Relaxed structures from a DFT study of interstitial B at the coincidence interface of C54 TiSi2(001) with Ti-terminated TiN(111)

They can include metastable forms and reference structures, such as a clean host or a free molecule. Learned potentials proposed many of the starting structures, and made any amorphous part.

A periodic cell (BN57Si84Ti118), relaxed in r2SCAN with the first 59 atoms held:
260
Lattice="11.873 4.1324 0 2.3153 12.3972 0 -0.4881 -0.3071 22.7451" pbc="T T T"
N 1.489 0.721 18.71
N 5.993 2.881 18.668
N 3.136 3.07 18.7
N 7.623 5.269 18.695
N 4.684 5.479 18.718
N 9.222 7.666 18.739
N 3.45 8.088 18.72
N 10.833 10.036 18.676
N 7.937 10.29 18.726
N 2.166 10.709 18.737
N 12.441 12.46 18.709
N 9.554 12.662 18.678
N 6.671 12.865 18.701
N 11.152 15.067 18.676
N 10.489 5.062 18.759
N 1.853 5.725 18.753
N 12.097 7.457 18.769
N 6.315 7.886 18.763
N 5.061 10.464 18.775
Ti 6.109 4.567 19.762
Ti 10.93 11.698 19.77
Ti 0.026 -0.016 19.913
Ti 4.564 2.109 19.883
Ti 1.655 2.391 19.912
Ti 8.968 4.285 19.94
Ti 7.717 6.919 19.888
Ti 4.81 7.104 19.927
Ti 12.232 9.164 19.925
Ti 9.324 9.356 19.869
Ti 3.497 9.743 19.923
Ti 8.077 11.992 19.931
Ti 5.141 12.143 19.874
Ti 12.467 14.15 19.894
Ti 9.672 14.332 19.906
Ti 3.227 4.673 19.955
Ti 10.572 6.721 20.025
Ti 1.941 7.447 19.95
Ti 6.492 9.552 20.028
Si 1.203 1.204 22.134
Si 3.486 2.709 22.093
Si 8.522 5.519 22.101
Si 6.182 6.657 22.086
Si 1.659 9.376 22.079
Si 10.833 9.557 22.088
Si 8.543 10.79 22.101
Si 3.856 11.013 22.117
Si 8.488 13.602 22.071
Si 10.798 15.091 22.109
Si 3.765 5.577 22.229
Si 1.316 6.602 22.236
Ti 6.071 3.892 22.257
Ti 1.279 3.96 22.319
Ti 10.782 3.991 22.339
Ti 3.899 8.213 22.34
Ti 8.494 8.15 22.325
Ti 6.212 12.269 22.303
Ti 10.915 12.4 22.256
Si 10.831 6.714 22.496
Si 6.184 9.599 22.482
Ti 5.422 2.268 1.522
Ti 12.557 14.664 1.526
Si 3.079 3.679 1.625
Si 7.859 3.67 1.588
Si 5.367 5.011 1.601
Ti 7.803 6.394 1.615
Si 3.036 9.117 1.632
Ti 10.182 10.528 1.596
Si 3.065 11.906 1.621
Si 7.843 11.88 1.647
Si 12.608 11.927 1.589
Si 5.35 13.28 1.59
Si 10.114 13.275 1.572
Ti 0.709 2.237 1.714
Si 10.129 5.041 1.684
Ti 3.048 6.394 1.677
Si 5.479 7.778 1.701
Si 10.172 7.785 1.72
Si 7.807 9.126 1.711
Si 12.499 9.13 1.671
Ti 5.394 10.551 1.696
Ti 3.056 2.267 3.748
Si 5.475 3.649 3.736
Ti 12.546 10.557 3.746
Si 10.2 11.952 3.723
Si 7.719 13.292 3.723
Si 12.478 13.297 3.724
Ti 10.132 14.673 3.737
Si 0.648 0.844 3.812
Si 10.231 3.65 3.761
Si 0.713 3.666 3.788
Si 3.026 5.002 3.779
Si 7.759 4.987 3.779
Ti 5.43 6.372 3.788
Ti 10.179 6.388 3.828
Si 3.078 7.79 3.779
Si 7.831 7.766 3.806
Si 5.392 9.138 3.797
Si 10.144 9.167 3.78
Ti 3.025 10.534 3.775
Ti 7.793 10.54 3.792
Si 5.438 11.955 3.788
Si 11.325 11.253 5.84
Si 4.314 1.637 5.865
Si 1.84 2.92 5.888
Si 6.595 2.974 5.909
Ti 4.243 4.347 5.91
Ti 9.007 4.346 5.928
Si 1.883 5.745 5.866
Si 6.664 5.715 5.945
Si 4.204 7.088 5.889
Si 8.939 7.059 5.946
Ti 1.85 8.517 5.872
Ti 6.604 8.452 5.916
Ti 11.354 8.468 5.882
Si 9.003 9.841 5.895
Si 4.254 9.88 5.893
Si 6.565 11.216 5.891
Ti 4.223 12.611 5.928
Ti 8.973 12.628 5.85
Si 11.381 14.037 5.876
Si 13.67 15.372 5.937
Si 11.427 5.713 5.952
Si 1.767 7.111 7.945
Si 11.357 9.914 7.933
Ti 1.882 4.327 7.963
Si 11.283 7.097 8.012
Ti 4.246 8.487 7.989
Si 6.66 9.877 8.004
Si 8.975 11.216 7.956
Ti 6.571 12.641 7.968
Ti 11.324 12.64 7.996
Si 9.017 13.989 7.991
Si 1.926 1.589 8.096
Si 4.208 2.973 8.066
Si 9.019 5.731 8.104
Si 4.225 5.774 8.06
Si 6.535 7.078 8.082
Ti 8.958 8.474 8.072
Si 1.915 9.881 8.055
Si 4.207 11.208 8.054
Si 11.271 15.343 8.088
Ti 11.406 4.346 8.152
Ti 6.58 4.353 8.158
Si 12.398 8.992 9.893
Si 7.81 11.939 9.934
Ti 0.561 2.307 10.124
Ti 5.553 2.29 10.096
Ti 2.789 6.338 10.095
Ti 10.245 10.541 10.106
Ti 5.506 10.589 10.111
Ti 7.729 6.296 10.177
Si 5.499 7.955 10.203
Si 3.104 9.016 10.172
Ti 12.632 14.885 10.164
Si 2.936 3.534 10.31
Si 7.861 3.593 10.319
Si 10.079 7.884 10.322
Si 7.843 9.191 10.341
Si 3.325 11.885 10.338
Si 12.499 12.345 10.257
Si 10.03 13.123 10.319
Si 5.585 13.346 10.303
Si 10.157 5.124 10.359
Si 5.085 5.197 10.363
B 12.448 10.582 11.014
Ti 8.106 11.926 12.407
Ti 4.455 2.137 12.526
Ti 8.998 4.326 12.523
Ti 6.196 4.51 12.525
Ti 3.311 4.775 12.528
Ti 10.579 6.674 12.51
Ti 4.845 7.076 12.479
Ti 12.191 9.072 12.521
Ti 6.428 9.492 12.509
Ti 3.566 9.846 12.491
Ti 10.998 11.7 12.543
Ti 5.143 12.135 12.523
Ti 9.701 14.371 12.5
Ti -0.088 0.024 12.552
Ti 1.653 2.376 12.559
Ti 1.95 7.381 12.566
Ti 9.33 9.298 12.581
Ti 7.732 6.954 12.673
Ti 12.558 14.078 12.653
N 2.989 1.405 13.73
N 0.119 1.66 13.735
N 4.631 3.813 13.697
N 1.75 4.046 13.696
N 6.222 6.197 13.725
N 3.339 6.432 13.731
N 10.709 8.361 13.74
N 4.935 8.797 13.683
N 2.103 9.052 13.724
N 9.456 10.989 13.699
N 6.57 11.201 13.663
N 3.657 11.456 13.73
N 11.048 13.385 13.733
N 8.182 13.591 13.674
N 7.512 3.594 13.751
N 9.109 5.991 13.76
N 7.829 8.621 13.757
N 12.347 10.756 13.789
N 12.673 15.772 13.76
Ti 1.492 0.695 14.948
Ti 5.983 2.868 14.914
Ti 3.112 3.084 14.944
Ti 4.736 5.485 14.936
Ti 12.105 7.443 14.943
Ti 3.453 8.1 14.938
Ti 10.833 10.046 14.943
Ti 7.933 10.271 14.93
Ti 5.069 10.478 14.922
Ti 9.566 12.657 14.908
Ti 6.681 12.863 14.909
Ti 10.48 5.056 14.965
Ti 7.602 5.264 14.961
Ti 1.855 5.682 14.951
Ti 9.216 7.671 14.984
Ti 6.325 7.884 14.965
Ti 2.199 10.707 14.963
Ti 12.458 12.451 14.967
Ti 11.177 15.056 14.963
N -0.007 -0.013 16.24
N 4.49 2.137 16.199
N 1.607 2.373 16.227
N 8.992 4.335 16.23
N 6.099 4.54 16.207
N 3.223 4.758 16.219
N 10.609 6.718 16.238
N 7.718 6.938 16.239
N 4.83 7.155 16.225
N 1.963 7.371 16.225
N 12.219 9.107 16.226
N 9.326 9.326 16.227
N 6.444 9.543 16.23
N 3.577 9.762 16.229
N 10.94 11.716 16.209
N 8.055 11.935 16.201
N 5.188 12.146 16.213
N 12.569 14.118 16.231
N 9.674 14.321 16.201
Ti 2.986 1.425 17.488
Ti 0.116 1.656 17.53
Ti 7.49 3.605 17.466
Ti 4.593 3.822 17.469
Ti 1.726 4.043 17.522
Ti 9.104 5.994 17.523
Ti 6.207 6.219 17.487
Ti 3.342 6.424 17.509
Ti 10.726 8.382 17.515
Ti 7.817 8.601 17.526
Ti 4.952 8.829 17.531
Ti 2.06 9.042 17.505
Ti 12.336 10.778 17.48
Ti 9.436 10.982 17.465
Ti 6.56 11.203 17.508
Ti 3.685 11.434 17.499
Ti 11.06 13.392 17.475
Ti 8.185 13.601 17.471
Ti 12.685 15.787 17.516

A periodic cell (BN57Si84Ti118), relaxed in r2SCAN with the first 59 atoms held:
260
Lattice="11.873 4.1324 0 2.3153 12.3972 0 -0.4881 -0.3071 22.7451" pbc="T T T"
N 1.489 0.721 18.71
N 5.993 2.881 18.668
N 3.136 3.07 18.7
N 7.623 5.269 18.695
N 4.684 5.479 18.718
N 9.222 7.666 18.739
N 3.45 8.088 18.72
N 10.833 10.036 18.676
N 7.937 10.29 18.726
N 2.166 10.709 18.737
N 12.441 12.46 18.709
N 9.554 12.662 18.678
N 6.671 12.865 18.701
N 11.152 15.067 18.676
N 10.489 5.062 18.759
N 1.853 5.725 18.753
N 12.097 7.457 18.769
N 6.315 7.886 18.763
N 5.061 10.464 18.775
Ti 6.109 4.567 19.762
Ti 10.93 11.698 19.77
Ti 0.026 -0.016 19.913
Ti 4.564 2.109 19.883
Ti 1.655 2.391 19.912
Ti 8.968 4.285 19.94
Ti 7.717 6.919 19.888
Ti 4.81 7.104 19.927
Ti 12.232 9.164 19.925
Ti 9.324 9.356 19.869
Ti 3.497 9.743 19.923
Ti 8.077 11.992 19.931
Ti 5.141 12.143 19.874
Ti 12.467 14.15 19.894
Ti 9.672 14.332 19.906
Ti 3.227 4.673 19.955
Ti 10.572 6.721 20.025
Ti 1.941 7.447 19.95
Ti 6.492 9.552 20.028
Si 1.203 1.204 22.134
Si 3.486 2.709 22.093
Si 8.522 5.519 22.101
Si 6.182 6.657 22.086
Si 1.659 9.376 22.079
Si 10.833 9.557 22.088
Si 8.543 10.79 22.101
Si 3.856 11.013 22.117
Si 8.488 13.602 22.071
Si 10.798 15.091 22.109
Si 3.765 5.577 22.229
Si 1.316 6.602 22.236
Ti 6.071 3.892 22.257
Ti 1.279 3.96 22.319
Ti 10.782 3.991 22.339
Ti 3.899 8.213 22.34
Ti 8.494 8.15 22.325
Ti 6.212 12.269 22.303
Ti 10.915 12.4 22.256
Si 10.831 6.714 22.496
Si 6.184 9.599 22.482
Ti 5.396 2.212 1.52
Ti 12.532 14.609 1.532
Si 3.051 3.623 1.625
Si 7.832 3.608 1.589
Si 5.34 4.956 1.592
Ti 7.777 6.335 1.607
Si 3.009 9.061 1.63
Ti 10.155 10.473 1.598
Si 7.821 11.824 1.646
Si 3.04 11.853 1.621
Si 12.581 11.872 1.599
Si 5.326 13.227 1.589
Si 10.088 13.214 1.575
Ti 0.682 2.18 1.715
Si 10.105 4.981 1.685
Ti 3.02 6.342 1.674
Si 5.456 7.72 1.689
Si 10.145 7.727 1.722
Si 7.781 9.07 1.705
Si 12.475 9.078 1.676
Ti 5.365 10.499 1.692
Ti 3.027 2.199 3.745
Si 5.451 3.572 3.723
Si 10.178 11.88 3.736
Si 7.691 13.218 3.722
Si 12.447 13.224 3.741
Ti 10.109 14.594 3.742
Si 0.615 0.775 3.816
Si 0.679 3.597 3.791
Si 10.205 3.579 3.769
Si 2.987 4.94 3.773
Si 7.746 4.912 3.76
Ti 5.398 6.302 3.773
Ti 10.154 6.317 3.825
Si 3.035 7.724 3.779
Si 7.806 7.689 3.786
Si 5.349 9.07 3.771
Si 10.111 9.097 3.783
Ti 2.988 10.468 3.77
Ti 7.759 10.47 3.789
Ti 12.511 10.489 3.767
Si 5.401 11.89 3.788
Si 4.259 1.517 5.865
Si 1.788 2.806 5.881
Si 6.547 2.839 5.898
Ti 4.195 4.217 5.878
Ti 8.956 4.227 5.927
Si 1.828 5.622 5.884
Si 6.605 5.58 5.901
Si 4.16 6.967 5.858
Si 8.897 6.95 5.932
Ti 1.802 8.401 5.897
Ti 6.554 8.354 5.86
Ti 11.302 8.358 5.889
Si 8.96 9.748 5.895
Si 4.209 9.78 5.869
Si 6.509 11.107 5.886
Si 11.263 11.139 5.881
Ti 4.167 12.494 5.938
Ti 8.915 12.507 5.856
Si 11.338 13.917 5.912
Si 11.375 5.605 5.962
Si 13.61 15.254 5.951
Si 6.567 6.949 7.934
Ti 4.101 8.364 7.923
Si 4.151 2.83 8.039
Ti 1.819 4.191 7.977
Si 4.14 5.595 7.995
Si 1.707 6.972 7.993
Si 11.246 7.003 8.039
Si 6.571 9.734 7.978
Si 11.28 9.761 7.971
Si 8.889 11.108 7.984
Ti 6.524 12.517 7.967
Si 8.965 13.863 7.992
Si 1.879 1.466 8.091
Ti 6.537 4.21 8.108
Si 8.991 5.612 8.097
Ti 8.92 8.355 8.052
Si 1.836 9.754 8.104
Si 4.147 11.059 8.073
Ti 11.273 12.495 8.085
Si 11.225 15.232 8.1
Ti 11.365 4.224 8.169
Si 5.15 7.378 9.823
Si 12.407 8.961 9.942
Si 7.672 11.774 9.987
Ti 0.538 2.142 10.133
Ti 5.498 2.134 10.088
Ti 2.831 6.178 10.078
Ti 7.611 6.223 10.133
Ti 5.399 10.23 10.143
Ti 10.115 10.419 10.119
Ti 12.478 14.642 10.187
Si 2.857 3.447 10.336
Si 7.766 3.529 10.325
Si 5.062 4.878 10.304
Si 10.024 7.759 10.307
Si 2.994 8.823 10.252
Si 7.885 9.133 10.297
Si 3.279 11.709 10.349
Si 12.453 11.834 10.321
Si 5.497 13.247 10.273
Si 10.118 4.974 10.354
Si 10.008 13.029 10.352
B 6.466 8.047 11.095
Ti 4.882 7.175 12.424
Ti 12.207 9.154 12.403
Ti 8.131 11.977 12.44
Ti 4.447 2.164 12.53
Ti 8.967 4.333 12.527
Ti 6.186 4.533 12.548
Ti 3.293 4.799 12.517
Ti 10.585 6.669 12.502
Ti 2.003 7.442 12.499
Ti 3.551 9.874 12.505
Ti 10.962 11.763 12.536
Ti 5.137 12.141 12.528
Ti 9.698 14.381 12.489
Ti -0.086 0.029 12.551
Ti 1.642 2.396 12.565
Ti 9.374 9.33 12.605
Ti 6.466 9.573 12.643
Ti 7.727 7.012 12.66
Ti 12.569 14.121 12.698
N 2.986 1.422 13.72
N 0.119 1.672 13.739
N 4.627 3.835 13.699
N 1.736 4.077 13.662
N 6.223 6.236 13.721
N 3.36 6.464 13.7
N 10.749 8.38 13.7
N 4.952 8.843 13.716
N 2.11 9.06 13.734
N 12.361 10.798 13.681
N 9.462 11.015 13.715
N 6.588 11.269 13.71
N 11.051 13.408 13.745
N 8.18 13.623 13.692
N 7.504 3.604 13.758
N 9.119 6.004 13.757
N 7.849 8.644 13.792
N 3.657 11.476 13.751
N 12.668 15.8 13.768
Ti 5.98 2.89 14.918
Ti 3.111 3.108 14.94
Ti 4.731 5.504 14.927
Ti 1.849 5.711 14.905
Ti 12.106 7.471 14.927
Ti 3.457 8.119 14.941
Ti 10.861 10.068 14.916
Ti 9.571 12.679 14.921
Ti 6.675 12.887 14.926
Ti 1.494 0.723 14.952
Ti 10.482 5.065 14.966
Ti 7.611 5.281 14.957
Ti 9.236 7.69 14.982
Ti 6.337 7.895 14.988
Ti 7.954 10.301 14.967
Ti 5.065 10.517 14.955
Ti 2.203 10.72 14.978
Ti 12.466 12.451 14.952
Ti 11.172 15.073 14.974
N -0.006 -0.004 16.245
N 4.486 2.162 16.205
N 1.608 2.389 16.226
N 8.993 4.347 16.232
N 6.098 4.557 16.203
N 3.219 4.777 16.204
N 10.618 6.729 16.235
N 7.728 6.951 16.24
N 4.832 7.165 16.227
N 1.965 7.38 16.214
N 12.227 9.123 16.209
N 9.342 9.336 16.226
N 6.45 9.557 16.242
N 3.577 9.77 16.237
N 10.947 11.726 16.204
N 8.058 11.955 16.215
N 5.187 12.167 16.227
N 12.569 14.126 16.232
N 9.672 14.334 16.209
Ti 2.985 1.432 17.49
Ti 0.116 1.663 17.529
Ti 7.489 3.611 17.466
Ti 4.592 3.831 17.47
Ti 1.727 4.051 17.51
Ti 9.105 6.002 17.52
Ti 6.208 6.223 17.487
Ti 3.341 6.428 17.502
Ti 10.731 8.39 17.509
Ti 7.82 8.605 17.534
Ti 4.953 8.833 17.535
Ti 2.06 9.045 17.504
Ti 12.339 10.781 17.472
Ti 9.443 10.986 17.465
Ti 6.563 11.209 17.519
Ti 3.685 11.439 17.5
Ti 11.063 13.396 17.476
Ti 8.186 13.608 17.474
Ti 12.685 15.794 17.523

A periodic cell (BN57Si84Ti118), relaxed in r2SCAN with the first 59 atoms held:
260
Lattice="11.873 4.1324 0 2.3153 12.3972 0 -0.4881 -0.3071 22.7451" pbc="T T T"
N 1.489 0.721 18.71
N 5.993 2.881 18.668
N 3.136 3.07 18.7
N 7.623 5.269 18.695
N 4.684 5.479 18.718
N 9.222 7.666 18.739
N 3.45 8.088 18.72
N 10.833 10.036 18.676
N 7.937 10.29 18.726
N 2.166 10.709 18.737
N 12.441 12.46 18.709
N 9.554 12.662 18.678
N 6.671 12.865 18.701
N 11.152 15.067 18.676
N 10.489 5.062 18.759
N 1.853 5.725 18.753
N 12.097 7.457 18.769
N 6.315 7.886 18.763
N 5.061 10.464 18.775
Ti 6.109 4.567 19.762
Ti 10.93 11.698 19.77
Ti 0.026 -0.016 19.913
Ti 4.564 2.109 19.883
Ti 1.655 2.391 19.912
Ti 8.968 4.285 19.94
Ti 7.717 6.919 19.888
Ti 4.81 7.104 19.927
Ti 12.232 9.164 19.925
Ti 9.324 9.356 19.869
Ti 3.497 9.743 19.923
Ti 8.077 11.992 19.931
Ti 5.141 12.143 19.874
Ti 12.467 14.15 19.894
Ti 9.672 14.332 19.906
Ti 3.227 4.673 19.955
Ti 10.572 6.721 20.025
Ti 1.941 7.447 19.95
Ti 6.492 9.552 20.028
Si 1.203 1.204 22.134
Si 3.486 2.709 22.093
Si 8.522 5.519 22.101
Si 6.182 6.657 22.086
Si 1.659 9.376 22.079
Si 10.833 9.557 22.088
Si 8.543 10.79 22.101
Si 3.856 11.013 22.117
Si 8.488 13.602 22.071
Si 10.798 15.091 22.109
Si 3.765 5.577 22.229
Si 1.316 6.602 22.236
Ti 6.071 3.892 22.257
Ti 1.279 3.96 22.319
Ti 10.782 3.991 22.339
Ti 3.899 8.213 22.34
Ti 8.494 8.15 22.325
Ti 6.212 12.269 22.303
Ti 10.915 12.4 22.256
Si 10.831 6.714 22.496
Si 6.184 9.599 22.482
Ti 5.417 2.259 1.516
Ti 12.555 14.652 1.525
Si 3.074 3.674 1.625
Si 7.858 3.661 1.579
Si 5.364 5.009 1.597
Ti 7.8 6.388 1.61
Si 3.032 9.106 1.635
Ti 10.179 10.517 1.594
Si 3.061 11.896 1.622
Si 7.843 11.869 1.644
Si 12.606 11.911 1.593
Si 5.346 13.271 1.59
Si 10.108 13.26 1.568
Ti 0.707 2.229 1.715
Si 10.127 5.032 1.682
Ti 3.046 6.388 1.679
Si 5.478 7.77 1.702
Si 10.171 7.777 1.72
Si 7.803 9.119 1.711
Si 12.496 9.126 1.678
Ti 5.388 10.542 1.698
Ti 3.051 2.26 3.746
Si 5.462 3.64 3.716
Si 10.215 11.934 3.719
Si 7.711 13.28 3.712
Si 12.495 13.277 3.719
Ti 10.136 14.656 3.721
Si 0.645 0.833 3.814
Si 10.241 3.633 3.754
Si 0.708 3.655 3.789
Si 3.015 4.997 3.784
Si 7.747 4.979 3.757
Ti 5.422 6.362 3.791
Ti 10.173 6.376 3.825
Si 3.072 7.778 3.792
Si 7.825 7.757 3.803
Si 5.388 9.126 3.799
Si 10.141 9.154 3.782
Ti 3.026 10.52 3.778
Ti 7.79 10.531 3.794
Ti 12.541 10.547 3.768
Si 5.432 11.946 3.791
Ti 8.963 12.589 5.818
Si 4.294 1.617 5.858
Si 1.828 2.907 5.89
Si 6.617 2.988 5.858
Ti 4.245 4.327 5.899
Ti 9.007 4.35 5.881
Si 1.879 5.726 5.886
Si 6.664 5.708 5.938
Si 4.194 7.07 5.901
Si 8.935 7.056 5.942
Ti 6.598 8.439 5.915
Ti 1.84 8.49 5.896
Ti 11.351 8.454 5.887
Si 9.004 9.824 5.894
Si 4.253 9.853 5.907
Si 6.549 11.19 5.891
Si 11.308 11.227 5.882
Ti 4.21 12.59 5.933
Si 11.36 13.967 5.854
Si 13.675 15.345 5.936
Si 11.426 5.711 5.952
Si 8.807 13.977 7.832
Si 8.962 11.204 7.949
Si 11.485 15.334 7.875
Ti 1.882 4.311 7.985
Si 1.785 7.08 7.994
Si 11.303 7.108 8.038
Ti 4.21 8.457 8.021
Si 6.635 9.851 8.014
Si 11.344 9.86 7.966
Ti 6.55 12.619 7.973
Si 1.92 1.583 8.088
Si 4.19 2.964 8.068
Ti 6.615 4.3 8.133
Si 4.255 5.731 8.053
Si 9.036 5.72 8.091
Si 6.533 7.063 8.08
Ti 8.962 8.462 8.083
Si 1.901 9.839 8.112
Si 4.177 11.179 8.063
Ti 11.292 12.643 8.094
Ti 11.406 4.331 8.156
B 10.152 14.606 9.236
Si 12.48 9.081 9.949
Si 7.796 11.908 9.928
Ti 5.566 2.24 10.076
Ti 0.574 2.264 10.13
Ti 2.906 6.323 10.097
Ti 10.161 10.497 10.092
Ti 5.478 10.571 10.122
Ti 12.386 14.764 10.139
Ti 7.78 6.345 10.157
Si 5.465 7.928 10.202
Si 3.005 8.958 10.235
Si 2.925 3.531 10.32
Si 10.134 7.88 10.32
Si 7.826 9.164 10.333
Si 3.242 11.801 10.347
Si 5.552 13.338 10.313
Si 10.183 5.046 10.364
Si 5.166 5.122 10.355
Si 12.487 11.97 10.354
Si 7.678 3.816 10.479
Si 10.046 12.967 10.484
Ti 12.174 9.108 12.406
Ti 8.105 11.937 12.409
Ti 4.451 2.141 12.534
Ti 3.296 4.782 12.516
Ti 10.585 6.669 12.499
Ti 4.851 7.077 12.489
Ti 1.989 7.415 12.524
Ti 6.432 9.493 12.51
Ti 3.569 9.849 12.5
Ti 5.141 12.136 12.53
Ti -0.086 0.025 12.567
Ti 1.653 2.384 12.562
Ti 8.995 4.324 12.556
Ti 6.181 4.505 12.582
Ti 9.336 9.298 12.562
Ti 10.954 11.743 12.562
Ti 9.7 14.383 12.555
Ti 7.729 6.951 12.682
Ti 12.56 14.09 12.658
N 2.988 1.409 13.731
N 0.121 1.664 13.735
N 4.618 3.812 13.714
N 1.731 4.062 13.664
N 6.221 6.203 13.741
N 3.344 6.437 13.723
N 10.727 8.37 13.707
N 4.942 8.802 13.688
N 2.111 9.046 13.72
N 12.353 10.769 13.682
N 9.444 10.989 13.7
N 6.572 11.202 13.666
N 3.659 11.459 13.741
N 8.176 13.596 13.69
N 7.513 3.601 13.794
N 9.111 5.997 13.766
N 7.829 8.62 13.756
N 11.053 13.39 13.758
N 12.676 15.774 13.772
Ti 5.976 2.871 14.938
Ti 3.106 3.093 14.942
Ti 4.731 5.486 14.943
Ti 1.842 5.695 14.912
Ti 12.102 7.455 14.926
Ti 3.456 8.103 14.939
Ti 10.848 10.055 14.912
Ti 7.937 10.27 14.931
Ti 5.069 10.482 14.927
Ti 9.558 12.658 14.925
Ti 6.677 12.864 14.916
Ti 1.493 0.703 14.953
Ti 10.482 5.06 14.971
Ti 7.604 5.27 14.981
Ti 9.225 7.678 14.976
Ti 6.328 7.884 14.97
Ti 2.204 10.701 14.969
Ti 12.466 12.443 14.953
Ti 11.181 15.054 14.983
N -0.006 -0.013 16.241
N 4.482 2.14 16.203
N 1.604 2.378 16.224
N 8.996 4.338 16.239
N 6.095 4.544 16.216
N 3.213 4.765 16.212
N 10.612 6.724 16.236
N 7.724 6.946 16.241
N 4.83 7.156 16.228
N 1.962 7.37 16.217
N 12.22 9.115 16.208
N 9.333 9.33 16.218
N 6.446 9.544 16.23
N 3.578 9.761 16.233
N 10.944 11.715 16.202
N 8.054 11.935 16.206
N 5.185 12.148 16.216
N 12.571 14.116 16.233
N 9.673 14.321 16.212
Ti 2.984 1.426 17.488
Ti 0.116 1.66 17.529
Ti 7.491 3.607 17.471
Ti 4.59 3.824 17.472
Ti 1.723 4.046 17.514
Ti 9.107 5.998 17.525
Ti 6.206 6.221 17.491
Ti 3.338 6.424 17.505
Ti 10.726 8.386 17.506
Ti 7.818 8.602 17.528
Ti 4.952 8.83 17.532
Ti 2.059 9.041 17.503
Ti 12.335 10.777 17.474
Ti 9.439 10.98 17.463
Ti 6.562 11.204 17.509
Ti 3.685 11.434 17.5
Ti 11.062 13.39 17.476
Ti 8.184 13.601 17.476
Ti 12.687 15.789 17.521
